Relaxed crystal structures

ZrRu2O7 (Cmmm), relaxed in r2SCAN+rVV10:
{"group": "Cmmm", "cell": {"a": 3.92, "b": 17.285, "c": 3.686}, "sites": [["Zr", "2a", 0, 0, 0], ["Ru", "4j", 0, 0.1798, 0.5], ["O", "2b", 0.5, 0, 0], ["O", "4i", 0, 0.1777, 0], ["O", "4j", 0, 0.0716, 0.5], ["O", "4j", 0, 0.2982, 0.5]]}

ZrRu2O7 (C2/c), relaxed in r2SCAN+rVV10:
{"group": "C2/c", "cell": {"a": 17.492, "b": 4.744, "c": 5.415, "beta": 92.71}, "sites": [["Zr", "4c", 0.25, 0.25, 0], ["Ru", "8f", 0.0954, 0.256, 0.2953], ["O", "8f", 0.2042, 0.4052, 0.3154], ["O", "8f", 0.139, 0.0608, -0.0009], ["O", "8f", 0.0704, 0.4471, 0.579], ["O", "4e", 0, 0.0805, 0.25]]}

ZrRu2O7 (Pnna), relaxed in r2SCAN+rVV10:
{"group": "Pnna", "cell": {"a": 5.473, "b": 17.473, "c": 4.692}, "sites": [["Zr", "4d", -0.0788, 0.25, 0.25], ["Ru", "8e", 0.2499, 0.0958, 0.256], ["O", "8e", 0.2256, 0.1979, 0.4495], ["O", "8e", -0.0109, 0.1464, 0.0137], ["O", "8e", 0.5042, 0.0663, 0.492], ["O", "4c", 0.25, 0, 0.0669]]}

ZrRu2O7 (P21/c), relaxed in r2SCAN+rVV10:
{"group": "P2_1/c", "cell": {"a": 17.298, "b": 4.883, "c": 5.2, "beta": 96.8}, "sites": [["Zr", "4e", 0.4291, 0.0237, 0.7341], ["Ru", "4e", 0.0745, 0.0075, 0.8623], ["Ru", "4e", 0.2695, 0.0029, 0.0147], ["O", "4e", 0.0346, 0.8307, 0.1722], ["O", "4e", 0.1013, 0.1858, 0.5727], ["O", "4e", 0.1719, 0.841, 0.9394], ["O", "4e", 0.2442, 0.1911, 0.3048], ["O", "4e", 0.317, 0.822, 0.7215], ["O", "4e", 0.3779, 0.1386, 0.0734], ["O", "4e", 0.4871, 0.7556, 0.5132]]}

ZrRu2O7 (P21/c), relaxed in r2SCAN+rVV10:
{"group": "P2_1/c", "cell": {"a": 34.249, "b": 4.9, "c": 5.198, "beta": 92.23}, "sites": [["Zr", "4e", 0.3879, 0.9732, 0.79], ["Zr", "4e", 0.4582, 0.0323, 0.326], ["Ru", "4e", 0.0373, 0.0082, 0.1772], ["Ru", "4e", 0.1352, 0.0083, 0.1242], ["Ru", "4e", 0.2099, 0.9922, 0.4781], ["Ru", "4e", 0.3078, 0.9973, 0.4275], ["O", "4e", 0.0175, 0.831, 0.8459], ["O", "4e", 0.0506, 0.1853, 0.4814], ["O", "4e", 0.0863, 0.8459, 0.1506], ["O", "4e", 0.1219, 0.1854, 0.8199], ["O", "4e", 0.1551, 0.8307, 0.455], ["O", "4e", 0.19, 0.1693, 0.1469], ["O", "4e", 0.2233, 0.8138, 0.7816], ["O", "4e", 0.2588, 0.1577, 0.4519], ["O", "4e", 0.2952, 0.8088, 0.1237], ["O", "4e", 0.3315, 0.177, 0.746], ["O", "4e", 0.3622, 0.8627, 0.424], ["O", "4e", 0.4165, 0.239, 0.0471], ["O", "4e", 0.4302, 0.7515, 0.0764], ["O", "4e", 0.4874, 0.1408, 0.686]]}

ZrRu2O7 (P21/c), relaxed in r2SCAN+rVV10:
{"group": "P2_1/n", "cell": {"a": 17.809, "b": 4.734, "c": 5.364, "beta": 89.48}, "sites": [["Zr", "4e", 0.0864, 0.1997, 0.3212], ["Ru", "4e", 0.8933, 0.2785, 0.1847], ["Ru", "4e", 0.2474, 0.2234, 0.0086], ["O", "4e", 0.2125, 0.4061, 0.3023], ["O", "4e", 0.7886, 0.4482, 0.1959], ["O", "4e", 0.1511, 0.0478, 0.999], ["O", "4e", 0.8457, 0.1052, 0.4953], ["O", "4e", 0.0751, 0.4264, 0.6227], ["O", "4e", 0.9218, 0.4403, 0.8896], ["O", "4e", 0.9807, 0.0783, 0.2559]]}

ZrRu2O7 (P21), relaxed in r2SCAN+rVV10:
{"group": "P2_1", "cell": {"a": 7.124, "b": 5.045, "c": 12.47, "beta": 97.61}, "sites": [["Zr", "2a", 0.3651, 0.0237, 0.3877], ["Zr", "2a", 0.8607, 0.0807, 0.4415], ["Ru", "2a", 0.0219, 0.0158, 0.0952], ["Ru", "2a", 0.5208, 0.015, 0.0952], ["Ru", "2a", 0.0777, 0.5066, 0.2948], ["Ru", "2a", 0.5799, 0.5183, 0.2966], ["O", "2a", 0.0753, 0.3326, 0.0298], ["O", "2a", 0.4381, 0.3335, 0.0299], ["O", "2a", 0.1322, 0.1765, 0.2392], ["O", "2a", 0.4831, 0.1864, 0.2437], ["O", "2a", 0.9852, 0.6968, 0.1784], ["O", "2a", 0.6035, 0.6782, 0.1715], ["O", "2a", 0.1598, 0.3001, 0.4344], ["O", "2a", 0.5805, 0.3171, 0.4556], ["O", "2a", 0.0746, 0.8098, 0.4128], ["O", "2a", 0.6477, 0.8513, 0.3757], ["O", "2a", 0.2719, 0.8916, 0.09], ["O", "2a", 0.7769, 0.133, 0.1148], ["O", "2a", 0.3297, 0.6661, 0.3045], ["O", "2a", 0.8343, 0.3808, 0.3266]]}

ZrRu2O7 (P21), relaxed in r2SCAN+rVV10:
{"group": "P2_1", "cell": {"a": 34.29, "b": 4.852, "c": 5.191, "beta": 90.68}, "sites": [["Zr", "2a", 0.3873, 0.9752, 0.4778], ["Zr", "2a", 0.3887, 0.5114, 0.9671], ["Zr", "2a", 0.4603, -0.002, 0.0188], ["Zr", "2a", 0.4589, 0.4851, 0.4724], ["Ru", "2a", 0.0375, -0.0027, 0.9202], ["Ru", "2a", 0.0375, 0.4829, 0.4202], ["Ru", "2a", 0.1351, -0.0024, 0.8486], ["Ru", "2a", 0.1351, 0.483, 0.3486], ["Ru", "2a", 0.21, 0.9843, 0.1886], ["Ru", "2a", 0.2101, 0.4976, 0.6885], ["Ru", "2a", 0.3077, 0.9857, 0.1185], ["Ru", "2a", 0.3079, 0.4918, 0.6197], ["O", "2a", 0.0174, 0.8222, 0.5921], ["O", "2a", 0.0174, 0.658, 0.0921], ["O", "2a", 0.0508, 0.1738, 0.223], ["O", "2a", 0.0508, 0.3064, 0.723], ["O", "2a", 0.0863, 0.833, 0.8843], ["O", "2a", 0.0863, 0.6474, 0.3844], ["O", "2a", 0.1217, 0.1741, 0.5458], ["O", "2a", 0.1217, 0.3064, 0.0458], ["O", "2a", 0.1552, 0.8219, 0.1762], ["O", "2a", 0.1553, 0.6584, 0.6762], ["O", "2a", 0.1899, 0.1586, 0.8606], ["O", "2a", 0.1899, 0.3223, 0.3606], ["O", "2a", 0.2235, 0.8059, 0.4905], ["O", "2a", 0.2235, 0.675, 0.9905], ["O", "2a", 0.2587, 0.1502, 0.1526], ["O", "2a", 0.259, 0.3296, 0.6534], ["O", "2a", 0.2952, 0.8001, 0.816], ["O", "2a", 0.295, 0.6782, 0.3171], ["O", "2a", 0.3313, 0.1638, 0.4359], ["O", "2a", 0.3321, 0.311, 0.9329], ["O", "2a", 0.3613, 0.8541, 0.1057], ["O", "2a", 0.3633, 0.6196, 0.6053], ["O", "2a", 0.4234, 0.235, 0.7285], ["O", "2a", 0.4172, 0.2448, 0.235], ["O", "2a", 0.4312, 0.7431, 0.7461], ["O", "2a", 0.4243, 0.7379, 0.2352], ["O", "2a", 0.4885, 0.8845, 0.3784], ["O", "2a", 0.4863, 0.3829, 0.1141]]}

ZrRu2O7 (P2/c), relaxed in r2SCAN+rVV10:
{"group": "P2/c", "cell": {"a": 33.916, "b": 4.756, "c": 5.295, "beta": 90.53}, "sites": [["Zr", "4g", 0.0371, 0.2283, 0.4665], ["Zr", "4g", 0.1119, 0.2269, 0.0473], ["Ru", "4g", 0.1995, 0.2553, 0.7676], ["Ru", "4g", 0.2762, 0.243, 0.4516], ["Ru", "4g", 0.3746, 0.243, 0.5325], ["Ru", "4g", 0.4507, 0.2573, 0.2078], ["O", "2e", 0, 0.9366, 0.25], ["O", "2f", 0.5, 0.0878, 0.25], ["O", "4g", 0.035, 0.3844, 0.1042], ["O", "4g", 0.0762, 0.0627, 0.7547], ["O", "4g", 0.1046, 0.3999, 0.3926], ["O", "4g", 0.1523, 0.0708, 0.7514], ["O", "4g", 0.181, 0.4336, 0.0642], ["O", "4g", 0.2211, 0.0774, 0.4592], ["O", "4g", 0.254, 0.4304, 0.7647], ["O", "4g", 0.29, 0.0602, 0.1592], ["O", "4g", 0.3254, 0.415, 0.4912], ["O", "4g", 0.361, 0.0652, 0.8286], ["O", "4g", 0.3953, 0.4198, 0.2123], ["O", "4g", 0.43, 0.0803, 0.528], ["O", "4g", 0.4643, 0.4345, 0.9115]]}
